Relaxed structures from a DFT study of a Si vacancy near the interface of pseudomorphic Si0.75Ge0.25 on Si(001)

They can include metastable forms and reference structures, such as a clean host or a free molecule. Learned potentials proposed many of the starting structures, and made any amorphous part.

A periodic cell (Ge30Si209, charge +1, net moment 1 μB), relaxed in r2SCAN:
239
Lattice="12.174 0 0 0 12.174 0 0 0 32.9198" pbc="T T T"
Si 7.916 0.605 0.688
Si 11.562 1.862 0.688
Si 3.035 3.04 0.709
Si 6.68 4.294 0.688
Ge 10.343 5.481 0.715
Si 1.827 6.691 0.708
Si 5.468 7.933 0.706
Ge 9.121 9.143 0.713
Ge 0.627 10.318 0.692
Si 4.266 11.572 0.713
Ge 0.011 0.038 2.087
Si 3.655 1.223 2.079
Ge 7.311 2.451 2.081
Si 10.969 3.637 2.106
Si 2.404 4.857 2.062
Si 6.105 6.114 2.055
Si 9.75 7.317 2.119
Si 1.229 8.488 2.106
Si 4.856 9.747 2.087
Si 8.476 10.986 2.09
Ge 4.247 5.503 3.436
Si 7.913 6.713 3.438
Si 1.857 0.625 3.47
Si 5.468 1.804 3.454
Si 9.166 3.028 3.478
Si 0.602 4.281 3.465
Si 11.581 7.901 3.477
Si 3.038 9.146 3.465
Si 6.672 10.36 3.46
Ge 10.311 11.576 3.503
Si 6.089 0.015 4.835
Ge 8.538 4.878 4.85
Si 3.613 7.328 4.836
Si 7.295 8.522 4.788
Si 10.982 9.716 4.833
Si 2.459 10.987 4.821
Si 9.722 1.245 4.907
Ge 1.208 2.448 4.883
Ge 4.866 3.629 4.87
Si 12.172 6.085 4.859
Si 7.88 0.642 6.232
Si 6.712 4.239 6.246
Si 1.824 6.69 6.223
Ge 5.479 7.893 6.202
Ge 9.137 9.084 6.2
Ge 0.628 10.375 6.239
Si 4.253 11.643 6.186
Si 11.535 1.833 6.289
Si 3.038 3.065 6.294
Si 10.378 5.47 6.261
Si 3.653 1.237 7.63
Si 7.303 2.441 7.632
Si 2.434 4.903 7.633
Si 6.092 6.041 7.594
Si 9.721 7.265 7.624
Si 1.214 8.493 7.592
Ge 4.867 9.813 7.569
Ge 8.535 10.965 7.616
Si 12.17 0.026 7.66
Si 10.959 3.665 7.656
Si 1.837 0.624 9.005
Si 5.474 1.86 8.995
Si 9.12 3.05 9.011
Si 0.631 4.277 9.012
Si 4.296 5.465 8.988
Si 7.879 6.667 8.972
Ge 11.556 7.923 9.011
Ge 3.039 9.137 9.009
Si 6.678 10.349 8.998
Si 10.354 11.577 9.035
Ge 6.093 0.013 10.383
Si 9.716 1.226 10.373
Si 1.261 2.453 10.365
Si 4.882 3.669 10.387
Si 8.501 4.887 10.359
Si 0.111 6.112 10.385
Ge 3.926 7.35 10.436
Ge 7.068 8.441 10.383
Si 10.868 9.742 10.412
Si 2.361 10.957 10.381
Ge 11.586 1.804 11.744
Ge 10.364 5.551 11.731
Si 7.913 0.684 11.784
Si 3.073 3.013 11.757
Si 6.652 4.427 11.761
Si 1.963 6.707 11.78
Si 8.982 9.146 11.762
Si 0.561 10.316 11.764
Ge 4.253 11.412 11.782
Si 3.636 1.159 13.137
Si 7.287 2.55 13.116
Si 2.47 4.849 13.139
Si 9.674 7.366 13.128
Si 1.254 8.513 13.116
Si 8.491 10.999 13.141
Si 0 12.129 13.149
Ge 10.955 3.679 13.163
Si 5.999 6.3 13.155
Ge 4.973 9.415 13.151
Si 1.827 0.561 14.501
Ge 5.471 1.839 14.508
Si 9.082 3.101 14.519
Si 0.648 4.27 14.505
Si 4.252 5.512 14.526
Si 7.878 6.751 14.515
Ge 11.549 7.952 14.492
Si 3.035 9.084 14.543
Si 6.721 10.336 14.539
Si 10.338 11.559 14.498
Ge 9.706 1.233 15.883
Ge 1.23 2.422 15.892
Si 4.874 3.692 15.905
Si 8.485 4.907 15.887
Ge 0.007 6.08 15.913
Si 3.628 7.294 15.933
Si 7.328 8.546 15.928
Si 10.945 9.781 15.907
Si 2.446 10.943 15.885
Si 6.067 12.152 15.9
Si 7.875 0.595 17.278
Si 11.551 1.836 17.285
Si 3.068 3.067 17.278
Si 6.689 4.284 17.269
Si 10.309 5.482 17.273
Si 1.835 6.704 17.317
Si 5.477 7.927 17.262
Si 9.147 9.143 17.287
Si 0.612 10.36 17.256
Si 4.249 11.564 17.264
Si 12.172 0.009 18.63
Si 3.657 1.227 18.628
Si 7.29 2.442 18.625
Si 10.937 3.66 18.635
Si 6.08 6.105 18.637
Si 9.741 7.312 18.642
Si 1.21 8.543 18.642
Si 4.864 9.745 18.634
Si 8.516 10.962 18.645
Si 2.431 4.87 18.656
Si 1.824 0.624 19.989
Si 5.475 1.835 19.998
Si 9.117 3.043 19.994
Si 0.594 4.268 19.999
Si 4.26 5.489 20.005
Si 7.908 6.707 19.998
Si 11.564 7.922 20.004
Si 3.039 9.145 20
Si 6.689 10.353 20
Si 10.347 11.573 19.997
Si 6.085 0.008 21.359
Si 9.734 1.224 21.36
Si 1.208 2.443 21.358
Si 4.866 3.661 21.362
Si 8.514 4.875 21.355
Si 12.171 6.096 21.363
Si 3.646 7.317 21.361
Si 7.298 8.53 21.364
Si 10.95 9.748 21.362
Si 2.432 10.973 21.357
Si 7.91 0.614 22.722
Si 11.559 1.834 22.722
Si 3.036 3.054 22.718
Si 6.693 4.267 22.722
Si 10.342 5.484 22.718
Si 1.823 6.705 22.723
Si 5.473 7.922 22.723
Si 9.125 9.139 22.724
Si 0.605 10.36 22.718
Si 4.257 11.578 22.72
Si 12.168 0.009 24.084
Si 3.646 1.229 24.081
Si 7.302 2.441 24.082
Si 10.952 3.661 24.083
Si 2.43 4.879 24.083
Si 6.083 6.095 24.082
Si 9.734 7.311 24.081
Si 1.212 8.533 24.081
Si 4.865 9.75 24.081
Si 8.517 10.965 24.086
Si 1.821 0.62 25.443
Si 5.474 1.834 25.442
Si 9.127 3.05 25.444
Si 0.605 4.271 25.444
Si 4.257 5.486 25.442
Si 7.91 6.702 25.443
Si 11.56 7.921 25.442
Si 3.039 9.141 25.441
Si 6.69 10.356 25.444
Si 10.344 11.574 25.447
Si 6.08 0.008 26.805
Si 9.736 1.227 26.809
Si 1.214 2.446 26.806
Si 4.866 3.66 26.803
Si 8.516 4.875 26.806
Si 12.169 6.097 26.806
Si 3.648 7.314 26.8
Si 7.302 8.529 26.804
Si 10.953 9.747 26.806
Si 2.431 10.967 26.803
Si 7.906 0.617 28.166
Si 11.564 1.837 28.169
Si 3.043 3.053 28.166
Si 6.69 4.266 28.167
Si 10.342 5.483 28.165
Si 1.825 6.706 28.163
Si 5.475 7.918 28.16
Si 9.127 9.14 28.166
Si 0.608 10.356 28.164
Si 4.256 11.574 28.167
Si 0.002 0.009 29.525
Si 3.65 1.228 29.53
Si 7.296 2.44 29.53
Si 10.954 3.662 29.534
Si 2.434 4.881 29.525
Si 6.077 6.092 29.525
Si 9.731 7.31 29.523
Si 1.218 8.532 29.526
Si 4.869 9.743 29.52
Si 8.517 10.967 29.529
Si 1.826 0.616 30.89
Si 5.472 1.834 30.9
Si 9.122 3.048 30.889
Si 0.613 4.272 30.888
Si 4.254 5.487 30.896
Si 7.901 6.705 30.882
Si 11.562 7.916 30.877
Si 3.051 9.132 30.887
Si 6.689 10.357 30.887
Si 10.349 11.581 30.883
Si 8.494 4.875 32.237
Si 0.016 6.104 32.245
Si 7.274 8.524 32.242
Si 10.952 9.745 32.221
Si 2.47 10.968 32.239
Si 6.085 0.005 32.258
Si 9.74 1.226 32.256
Si 1.218 2.445 32.251
Si 4.855 3.661 32.262
Si 3.648 7.311 32.265

A periodic cell (Ge30Si209, charge +2), relaxed in r2SCAN:
239
Lattice="12.174 0 0 0 12.174 0 0 0 32.9198" pbc="T T T"
Si 7.919 0.592 0.696
Si 11.566 1.849 0.697
Si 3.041 3.026 0.716
Si 6.682 4.28 0.698
Ge 10.344 5.467 0.723
Si 1.831 6.682 0.714
Si 5.47 7.921 0.712
Ge 9.122 9.13 0.718
Ge 0.631 10.305 0.694
Si 4.27 11.561 0.719
Ge 0.015 0.022 2.094
Si 3.659 1.208 2.09
Ge 7.309 2.435 2.094
Si 10.965 3.624 2.117
Si 2.408 4.846 2.065
Si 6.106 6.104 2.063
Si 9.749 7.307 2.124
Si 1.231 8.48 2.114
Si 4.857 9.736 2.093
Si 8.478 10.973 2.099
Ge 4.25 5.489 3.444
Si 7.915 6.701 3.445
Si 1.866 0.598 3.479
Si 5.471 1.785 3.473
Si 9.164 3.01 3.492
Si 0.608 4.266 3.464
Si 11.583 7.891 3.48
Si 3.043 9.132 3.475
Si 6.674 10.345 3.469
Ge 10.32 11.558 3.509
Si 3.615 7.314 4.846
Si 7.298 8.511 4.799
Si 10.991 9.704 4.848
Si 2.469 10.966 4.846
Si 9.718 1.222 4.919
Ge 1.204 2.425 4.876
Ge 4.866 3.618 4.883
Ge 8.533 4.867 4.86
Si 0.006 6.073 4.853
Si 6.088 12.164 4.859
Si 10.391 5.452 6.249
Si 1.823 6.677 6.225
Ge 5.485 7.872 6.209
Ge 9.143 9.078 6.205
Si 4.267 11.601 6.227
Si 7.885 0.607 6.254
Si 11.538 1.81 6.288
Si 3.03 3.033 6.287
Si 6.708 4.238 6.264
Ge 0.641 10.349 6.262
Si 3.653 1.219 7.639
Si 7.3 2.426 7.631
Si 10.952 3.646 7.649
Si 2.407 4.867 7.612
Si 6.083 6.042 7.626
Si 9.747 7.251 7.602
Si 1.243 8.472 7.624
Ge 4.888 9.764 7.623
Si 0.002 0.016 7.666
Ge 8.529 10.937 7.66
Si 7.929 6.652 8.946
Si 1.844 0.606 9.014
Si 5.485 1.833 8.994
Si 9.116 3.026 9.004
Si 0.611 4.253 9.009
Si 4.247 5.419 8.962
Ge 11.563 7.91 9.011
Si 10.371 11.573 9.043
Ge 3.062 9.092 9.064
Si 6.695 10.298 9.061
Si 8.471 4.869 10.344
Ge 6.113 0.008 10.397
Si 9.72 1.226 10.381
Si 1.256 2.441 10.367
Si 4.864 3.654 10.37
Si 0.028 6.071 10.385
Ge 7.296 8.411 10.445
Si 10.952 9.758 10.414
Si 2.393 10.949 10.396
Ge 3.751 7.189 10.486
Ge 11.589 1.806 11.75
Si 6.578 4.558 11.716
Ge 10.304 5.536 11.732
Si 7.91 0.737 11.791
Si 3.07 3.005 11.755
Si 1.823 6.647 11.792
Si 9.119 9.2 11.778
Si 0.606 10.326 11.778
Ge 4.266 11.441 11.785
Si 5.714 7.321 11.99
Si 3.64 1.172 13.142
Si 7.259 2.663 13.088
Si 2.513 4.853 13.137
Si 9.615 7.356 13.134
Si 1.217 8.494 13.122
Si 8.496 11.038 13.143
Ge 10.97 3.692 13.163
Ge 4.949 9.468 13.164
Si 0.005 12.136 13.157
Si 1.832 0.568 14.505
Ge 5.485 1.86 14.499
Si 9.081 3.124 14.513
Si 0.676 4.272 14.526
Si 7.775 6.758 14.493
Ge 11.51 7.943 14.514
Si 3.015 9.082 14.537
Si 6.718 10.356 14.532
Si 10.338 11.578 14.505
Si 4.285 5.52 14.552
Ge 9.699 1.253 15.879
Ge 1.234 2.421 15.9
Si 4.891 3.706 15.899
Si 8.454 4.941 15.854
Ge 0.005 6.081 15.917
Si 3.655 7.311 15.919
Si 7.293 8.554 15.911
Si 10.923 9.787 15.909
Si 2.437 10.941 15.88
Si 6.073 12.171 15.889
Si 7.874 0.603 17.278
Si 11.543 1.845 17.289
Si 3.066 3.076 17.283
Si 6.696 4.286 17.28
Si 10.296 5.493 17.267
Si 1.841 6.702 17.313
Si 5.474 7.942 17.282
Si 9.133 9.139 17.282
Si 0.605 10.362 17.253
Si 4.25 11.572 17.252
Si 12.165 0.011 18.627
Si 3.662 1.23 18.625
Si 7.293 2.445 18.631
Si 10.928 3.67 18.631
Si 6.08 6.11 18.64
Si 9.73 7.317 18.641
Si 1.211 8.549 18.636
Si 4.857 9.764 18.64
Si 8.502 10.964 18.641
Si 2.436 4.878 18.657
Si 1.822 0.63 19.984
Si 5.476 1.837 20.002
Si 9.117 3.045 20.002
Si 0.589 4.277 19.998
Si 4.263 5.494 20.013
Si 7.906 6.71 20.006
Si 11.564 7.922 20
Si 3.037 9.152 20.002
Si 6.685 10.358 20.007
Si 10.343 11.568 19.993
Si 6.082 0.013 21.365
Si 9.732 1.221 21.359
Si 1.204 2.447 21.354
Si 4.864 3.662 21.366
Si 8.513 4.877 21.361
Si 12.167 6.1 21.364
Si 3.643 7.323 21.365
Si 7.295 8.533 21.369
Si 10.947 9.748 21.361
Si 2.427 10.979 21.358
Si 7.91 0.614 22.727
Si 11.558 1.831 22.721
Si 3.033 3.055 22.72
Si 6.692 4.267 22.728
Si 10.341 5.485 22.723
Si 1.821 6.707 22.726
Si 5.471 7.923 22.728
Si 9.125 9.139 22.727
Si 0.603 10.361 22.72
Si 4.255 11.579 22.724
Si 12.165 0.009 24.087
Si 3.642 1.23 24.084
Si 7.301 2.441 24.087
Si 10.949 3.659 24.084
Si 2.427 4.88 24.085
Si 6.08 6.095 24.087
Si 9.733 7.311 24.086
Si 1.21 8.535 24.085
Si 4.862 9.751 24.086
Si 8.517 10.964 24.091
Si 1.82 0.617 25.448
Si 5.473 1.832 25.445
Si 9.127 3.047 25.449
Si 0.604 4.267 25.447
Si 4.256 5.483 25.447
Si 7.91 6.7 25.448
Si 11.56 7.92 25.447
Si 3.039 9.139 25.446
Si 6.69 10.354 25.449
Si 10.344 11.572 25.452
Si 6.079 0.006 26.809
Si 9.735 1.224 26.815
Si 1.212 2.443 26.811
Si 4.864 3.657 26.807
Si 8.515 4.873 26.81
Si 12.167 6.094 26.81
Si 3.646 7.311 26.805
Si 7.3 8.526 26.808
Si 10.952 9.745 26.811
Si 2.429 10.965 26.808
Si 7.906 0.612 28.171
Si 11.565 1.832 28.175
Si 3.043 3.048 28.171
Si 6.69 4.26 28.172
Si 10.343 5.478 28.171
Si 1.825 6.7 28.168
Si 5.476 7.912 28.165
Si 9.127 9.134 28.172
Si 0.608 10.351 28.17
Si 4.256 11.57 28.172
Si 0.002 0.004 29.531
Si 3.65 1.223 29.536
Si 7.296 2.435 29.536
Si 10.954 3.657 29.541
Si 2.434 4.876 29.53
Si 6.075 6.087 29.53
Si 9.73 7.304 29.529
Si 1.217 8.526 29.532
Si 4.869 9.738 29.524
Si 8.516 10.962 29.533
Si 1.828 0.609 30.896
Si 5.475 1.826 30.905
Si 9.124 3.039 30.896
Si 0.616 4.264 30.895
Si 4.256 5.478 30.902
Si 7.902 6.695 30.888
Si 11.563 7.906 30.883
Si 3.053 9.123 30.891
Si 6.69 10.349 30.891
Si 10.35 11.572 30.888
Si 8.493 4.865 32.245
Si 7.272 8.515 32.246
Si 10.951 9.736 32.226
Si 2.472 10.96 32.243
Si 9.741 1.217 32.264
Si 1.22 2.437 32.259
Si 4.857 3.651 32.269
Si 0.016 6.095 32.253
Si 3.648 7.303 32.27
Si 6.086 12.169 32.264

A periodic cell (Ge30Si209, charge -2, net moment 2 μB), relaxed in r2SCAN:
239
Lattice="12.174 0 0 0 12.174 0 0 0 32.9198" pbc="T T T"
Si 7.912 0.607 0.691
Si 11.561 1.86 0.693
Si 3.036 3.039 0.711
Si 6.679 4.295 0.694
Ge 10.342 5.483 0.718
Si 1.826 6.691 0.713
Si 5.467 7.932 0.711
Ge 9.119 9.143 0.72
Ge 0.624 10.316 0.695
Si 4.265 11.57 0.718
Ge 0.007 0.034 2.093
Si 3.654 1.221 2.083
Ge 7.31 2.452 2.088
Si 10.97 3.639 2.108
Si 2.407 4.855 2.066
Si 6.103 6.115 2.063
Si 9.749 7.316 2.127
Si 1.228 8.487 2.114
Si 4.855 9.745 2.094
Si 8.471 10.988 2.095
Ge 4.246 5.504 3.449
Si 7.91 6.716 3.447
Si 1.857 0.619 3.473
Si 5.466 1.803 3.462
Si 9.168 3.035 3.482
Si 0.604 4.279 3.466
Si 11.58 7.902 3.485
Si 3.037 9.143 3.474
Si 6.671 10.358 3.47
Ge 10.305 11.576 3.509
Si 6.087 0.014 4.844
Si 7.294 8.521 4.804
Si 10.975 9.717 4.842
Si 2.461 10.986 4.831
Si 9.719 1.253 4.908
Ge 1.207 2.44 4.883
Ge 4.866 3.626 4.882
Ge 8.536 4.879 4.86
Si 0.006 6.081 4.863
Si 3.613 7.329 4.853
Si 7.885 0.644 6.236
Si 1.819 6.692 6.236
Ge 5.478 7.895 6.222
Ge 9.138 9.086 6.216
Ge 0.623 10.371 6.241
Si 4.258 11.63 6.203
Si 11.533 1.832 6.294
Si 3.028 3.062 6.299
Si 6.707 4.25 6.262
Si 10.384 5.473 6.261
Si 3.657 1.235 7.633
Si 7.297 2.442 7.635
Si 2.445 4.897 7.639
Si 6.086 6.043 7.619
Si 9.717 7.251 7.633
Si 1.223 8.506 7.608
Ge 4.869 9.809 7.605
Ge 8.518 10.972 7.631
Si 12.172 0.028 7.666
Si 10.958 3.666 7.66
Si 1.842 0.618 9.012
Si 5.475 1.854 9.009
Si 9.115 3.053 9.015
Si 0.627 4.285 9.015
Si 4.268 5.498 9.006
Si 7.881 6.698 8.979
Ge 11.554 7.924 9.013
Ge 3.038 9.094 9.035
Si 6.705 10.307 9.025
Si 10.359 11.572 9.036
Si 9.713 1.22 10.373
Si 1.264 2.458 10.364
Si 4.879 3.68 10.378
Si 8.476 4.89 10.351
Si 0.103 6.115 10.406
Si 10.875 9.743 10.431
Si 2.39 10.956 10.382
Ge 6.087 12.166 10.383
Ge 4.018 7.373 10.513
Ge 6.993 8.395 10.451
Ge 11.585 1.805 11.739
Ge 10.342 5.549 11.719
Si 8.975 9.134 11.732
Si 7.915 0.652 11.786
Si 3.07 3.04 11.76
Si 6.651 4.401 11.776
Si 1.966 6.726 11.75
Si 0.582 10.322 11.755
Ge 4.257 11.411 11.818
Si 3.632 1.175 13.112
Si 7.291 2.524 13.094
Si 2.472 4.882 13.13
Si 5.999 6.309 13.098
Si 9.66 7.367 13.122
Si 1.275 8.522 13.116
Ge 4.997 9.331 13.069
Si 8.477 10.966 13.141
Si 0.001 12.128 13.146
Ge 10.951 3.683 13.157
Si 1.831 0.569 14.494
Ge 5.468 1.84 14.503
Si 9.076 3.097 14.511
Si 0.654 4.278 14.491
Si 4.283 5.514 14.507
Si 7.856 6.726 14.496
Ge 11.55 7.959 14.466
Si 3.072 9.128 14.521
Si 6.662 10.342 14.516
Si 10.327 11.553 14.483
Ge 9.703 1.23 15.873
Ge 1.229 2.427 15.882
Si 4.862 3.698 15.891
Si 8.492 4.916 15.877
Ge 0.006 6.088 15.899
Si 3.633 7.308 15.895
Si 7.314 8.55 15.89
Si 10.943 9.778 15.896
Si 2.434 10.937 15.877
Si 6.08 12.153 15.891
Si 5.476 7.927 17.239
Si 4.246 11.57 17.247
Si 7.868 0.605 17.276
Si 11.549 1.837 17.275
Si 3.07 3.063 17.274
Si 6.688 4.283 17.253
Si 10.313 5.477 17.265
Si 1.847 6.71 17.291
Si 9.13 9.14 17.261
Si 0.604 10.37 17.251
Si 12.163 0.01 18.627
Si 3.653 1.223 18.621
Si 7.293 2.452 18.621
Si 10.941 3.662 18.631
Si 2.432 4.875 18.64
Si 6.079 6.107 18.618
Si 9.737 7.315 18.624
Si 1.21 8.543 18.624
Si 4.862 9.746 18.614
Si 8.512 10.962 18.629
Si 1.82 0.621 19.983
Si 5.473 1.837 19.988
Si 9.117 3.051 19.991
Si 0.599 4.269 19.991
Si 4.261 5.491 19.991
Si 7.906 6.709 19.984
Si 11.562 7.923 19.987
Si 3.038 9.146 19.985
Si 6.684 10.353 19.986
Si 10.338 11.575 19.99
Si 6.082 0.009 21.349
Si 8.515 4.882 21.349
Si 3.645 7.318 21.35
Si 2.429 10.97 21.349
Si 9.729 1.226 21.354
Si 1.21 2.442 21.351
Si 4.865 3.662 21.352
Si 12.17 6.098 21.352
Si 7.296 8.531 21.351
Si 10.948 9.748 21.35
Si 7.906 0.615 22.716
Si 11.557 1.834 22.713
Si 3.037 3.055 22.712
Si 6.691 4.269 22.714
Si 10.342 5.488 22.712
Si 1.821 6.706 22.713
Si 5.471 7.923 22.714
Si 9.123 9.14 22.714
Si 0.602 10.358 22.711
Si 4.255 11.578 22.711
Si 12.167 0.009 24.076
Si 3.646 1.229 24.075
Si 7.299 2.442 24.076
Si 10.95 3.662 24.076
Si 2.429 4.88 24.076
Si 6.081 6.096 24.076
Si 9.734 7.313 24.076
Si 1.211 8.532 24.076
Si 4.864 9.75 24.074
Si 8.516 10.965 24.079
Si 1.82 0.62 25.438
Si 5.472 1.834 25.438
Si 9.125 3.05 25.439
Si 0.603 4.272 25.438
Si 4.255 5.486 25.437
Si 7.909 6.702 25.438
Si 11.559 7.922 25.439
Si 3.038 9.142 25.436
Si 6.689 10.355 25.439
Si 10.343 11.574 25.441
Si 6.08 0.008 26.801
Si 9.735 1.226 26.805
Si 1.212 2.446 26.802
Si 4.864 3.66 26.8
Si 8.514 4.874 26.802
Si 12.168 6.096 26.803
Si 3.647 7.314 26.797
Si 7.301 8.529 26.8
Si 10.952 9.748 26.803
Si 2.43 10.968 26.799
Si 7.905 0.616 28.164
Si 11.562 1.838 28.167
Si 3.041 3.053 28.164
Si 6.688 4.266 28.165
Si 10.34 5.482 28.164
Si 1.823 6.706 28.162
Si 5.474 7.918 28.158
Si 9.125 9.14 28.165
Si 0.607 10.357 28.162
Si 4.254 11.574 28.165
Si 0.001 0.009 29.525
Si 3.648 1.229 29.53
Si 7.295 2.439 29.53
Si 10.952 3.662 29.535
Si 2.433 4.881 29.525
Si 6.075 6.092 29.525
Si 9.73 7.309 29.523
Si 1.217 8.533 29.526
Si 4.868 9.743 29.52
Si 8.516 10.967 29.529
Si 1.825 0.616 30.892
Si 5.471 1.834 30.9
Si 9.12 3.048 30.891
Si 0.612 4.273 30.89
Si 4.253 5.487 30.897
Si 7.899 6.705 30.883
Si 11.56 7.916 30.877
Si 3.05 9.132 30.888
Si 6.687 10.356 30.888
Si 10.348 11.58 30.884
Si 8.493 4.875 32.24
Si 0.016 6.105 32.246
Si 7.273 8.523 32.246
Si 10.95 9.742 32.222
Si 2.468 10.966 32.242
Si 6.082 0.004 32.26
Si 9.739 1.226 32.259
Si 1.217 2.444 32.254
Si 4.856 3.661 32.264
Si 3.647 7.311 32.269

A periodic cell (Ge30Si209, charge -4), relaxed in r2SCAN:
239
Lattice="12.174 0 0 0 12.174 0 0 0 32.9198" pbc="T T T"
Si 7.905 0.617 0.702
Si 11.554 1.872 0.706
Si 3.031 3.05 0.727
Si 6.672 4.305 0.705
Ge 10.335 5.492 0.73
Si 1.823 6.705 0.731
Si 5.461 7.948 0.728
Ge 9.109 9.156 0.731
Ge 0.617 10.327 0.71
Si 4.257 11.586 0.736
Ge 12.171 0.046 2.111
Si 3.643 1.238 2.108
Ge 7.3 2.462 2.102
Si 10.958 3.65 2.125
Si 2.4 4.868 2.083
Si 6.096 6.128 2.075
Si 9.736 7.33 2.139
Si 1.223 8.504 2.137
Si 4.846 9.764 2.116
Si 8.458 11.002 2.112
Si 1.842 0.64 3.499
Si 5.457 1.827 3.487
Si 9.151 3.058 3.502
Si 0.592 4.297 3.481
Ge 4.239 5.525 3.465
Si 7.898 6.737 3.463
Si 11.564 7.921 3.496
Si 3.029 9.176 3.505
Si 6.658 10.387 3.496
Ge 10.287 11.604 3.528
Si 7.283 8.546 4.82
Si 10.959 9.741 4.848
Si 6.077 0.045 4.882
Si 9.697 1.281 4.934
Ge 1.176 2.461 4.911
Ge 4.858 3.654 4.908
Ge 8.514 4.904 4.884
Si 12.162 6.1 4.872
Si 3.604 7.353 4.87
Si 2.46 11.022 4.873
Si 1.804 6.711 6.239
Ge 5.471 7.916 6.245
Ge 9.126 9.116 6.23
Si 7.866 0.701 6.282
Si 11.491 1.877 6.334
Si 3.012 3.073 6.308
Si 6.69 4.29 6.306
Si 10.372 5.492 6.277
Ge 0.598 10.405 6.251
Si 4.256 11.683 6.263
Si 2.407 4.9 7.629
Si 9.712 7.276 7.634
Si 1.196 8.528 7.599
Ge 4.877 9.832 7.633
Ge 8.526 11.017 7.641
Si 12.151 0.063 7.68
Si 3.674 1.307 7.705
Si 7.277 2.5 7.705
Si 10.885 3.701 7.723
Si 6.065 6.085 7.674
Si 1.827 0.653 9.014
Si 0.599 4.284 9.014
Si 4.228 5.437 9.008
Si 7.917 6.678 9.004
Ge 11.547 7.939 9.021
Ge 2.998 9.16 9.014
Si 6.703 10.419 9.04
Si 5.464 2.015 9.128
Si 9.028 3.172 9.142
Si 10.346 11.632 9.067
Ge 6.107 0.102 10.412
Si 9.677 1.285 10.407
Si 1.239 2.465 10.376
Si 0.033 6.092 10.398
Ge 3.679 7.28 10.399
Ge 7.293 8.535 10.376
Si 10.934 9.791 10.427
Si 2.384 10.997 10.387
Si 4.95 3.858 10.604
Si 8.277 4.975 10.584
Si 3.055 3.034 11.747
Ge 10.306 5.552 11.714
Ge 11.571 1.82 11.758
Si 1.841 6.641 11.789
Si 5.621 7.532 11.761
Si 9.114 9.199 11.789
Si 0.612 10.336 11.771
Ge 4.261 11.479 11.781
Si 7.881 0.818 11.851
Si 6.399 5.154 12.427
Si 3.641 1.192 13.136
Si 1.264 8.497 13.109
Ge 4.961 9.498 13.119
Si 8.498 11.055 13.135
Si 7.212 2.762 13.15
Ge 10.922 3.687 13.177
Si 2.464 4.817 13.165
Si 9.692 7.351 13.155
Si 0.01 12.135 13.155
Si 4.466 5.345 14.297
Si 7.822 6.488 14.292
Si 1.85 0.538 14.498
Ge 5.501 1.795 14.524
Si 9.073 3.057 14.546
Si 0.642 4.236 14.503
Ge 11.575 7.929 14.49
Si 3.076 9.024 14.513
Si 6.749 10.276 14.512
Si 10.353 11.54 14.502
Si 3.752 7.146 15.764
Si 7.334 8.358 15.754
Ge 9.728 1.198 15.892
Ge 1.239 2.388 15.895
Si 4.857 3.649 15.886
Si 8.541 4.893 15.88
Ge 0.034 6.049 15.911
Si 10.956 9.743 15.897
Si 2.465 10.88 15.855
Si 6.094 12.082 15.881
Si 6.71 4.237 17.225
Si 1.935 6.647 17.223
Si 5.512 7.852 17.176
Si 9.117 9.044 17.191
Si 0.632 10.317 17.238
Si 4.268 11.508 17.241
Si 7.887 0.542 17.266
Si 11.572 1.792 17.293
Si 3.087 3.018 17.281
Si 10.345 5.439 17.279
Si 3.671 1.169 18.612
Si 7.306 2.403 18.598
Si 10.966 3.621 18.639
Si 2.457 4.835 18.631
Si 6.105 6.055 18.595
Si 9.759 7.276 18.616
Si 1.265 8.475 18.581
Si 4.891 9.668 18.575
Si 8.521 10.875 18.587
Si 0.023 12.129 18.622
Si 1.846 0.575 19.983
Si 5.493 1.791 19.976
Si 9.132 3.001 19.978
Si 0.625 4.236 19.989
Si 4.287 5.452 19.98
Si 7.925 6.666 19.971
Si 11.601 7.881 19.957
Si 3.07 9.095 19.964
Si 6.701 10.295 19.962
Si 10.353 11.508 19.958
Si 9.748 1.169 21.328
Si 1.233 2.404 21.344
Si 4.884 3.621 21.341
Si 8.529 4.837 21.337
Si 0.013 6.063 21.343
Si 3.666 7.275 21.342
Si 7.315 8.485 21.343
Si 10.979 9.7 21.333
Si 2.457 10.919 21.337
Si 6.102 12.132 21.33
Si 7.924 0.573 22.7
Si 11.572 1.795 22.696
Si 3.056 3.022 22.708
Si 6.707 4.234 22.707
Si 10.355 5.454 22.701
Si 1.838 6.676 22.707
Si 5.488 7.888 22.709
Si 9.146 9.101 22.7
Si 0.625 10.323 22.701
Si 4.277 11.54 22.703
Si 3.664 1.194 24.068
Si 7.315 2.404 24.065
Si 10.963 3.626 24.064
Si 2.442 4.848 24.071
Si 6.094 6.062 24.072
Si 9.746 7.279 24.07
Si 1.226 8.501 24.072
Si 4.881 9.717 24.071
Si 8.535 10.928 24.069
Si 0.011 12.15 24.067
Si 1.834 0.597 25.433
Si 5.487 1.809 25.434
Si 9.137 3.025 25.433
Si 0.613 4.246 25.433
Si 4.266 5.463 25.437
Si 7.919 6.679 25.437
Si 11.57 7.898 25.436
Si 3.051 9.119 25.436
Si 6.705 10.331 25.436
Si 10.357 11.551 25.435
Si 9.745 1.204 26.802
Si 1.222 2.424 26.799
Si 4.874 3.637 26.799
Si 8.523 4.85 26.799
Si 0.002 6.073 26.8
Si 3.655 7.293 26.799
Si 7.31 8.506 26.802
Si 10.961 9.726 26.801
Si 2.439 10.947 26.8
Si 6.091 12.159 26.8
Si 7.913 0.604 28.165
Si 11.569 1.826 28.167
Si 3.047 3.042 28.165
Si 6.694 4.253 28.167
Si 10.346 5.469 28.164
Si 1.827 6.694 28.164
Si 5.479 7.906 28.164
Si 9.132 9.128 28.168
Si 0.612 10.346 28.164
Si 4.261 11.564 28.168
Si 0.003 0 29.531
Si 3.651 1.219 29.535
Si 7.298 2.428 29.534
Si 10.956 3.651 29.54
Si 2.436 4.872 29.53
Si 6.078 6.08 29.531
Si 9.732 7.297 29.528
Si 1.218 8.523 29.532
Si 4.869 9.734 29.526
Si 8.519 10.957 29.534
Si 1.825 0.617 30.901
Si 5.471 1.835 30.907
Si 9.121 3.047 30.898
Si 0.612 4.273 30.9
Si 4.253 5.488 30.907
Si 7.898 6.705 30.892
Si 11.559 7.914 30.886
Si 3.047 9.133 30.899
Si 6.686 10.358 30.896
Si 10.347 11.58 30.893
Si 8.489 4.875 32.248
Si 10.945 9.743 32.231
Si 6.077 0.006 32.271
Si 9.736 1.226 32.269
Si 1.214 2.447 32.266
Si 4.852 3.661 32.275
Si 0.015 6.107 32.259
Si 3.644 7.314 32.281
Si 7.267 8.525 32.254
Si 2.465 10.97 32.255
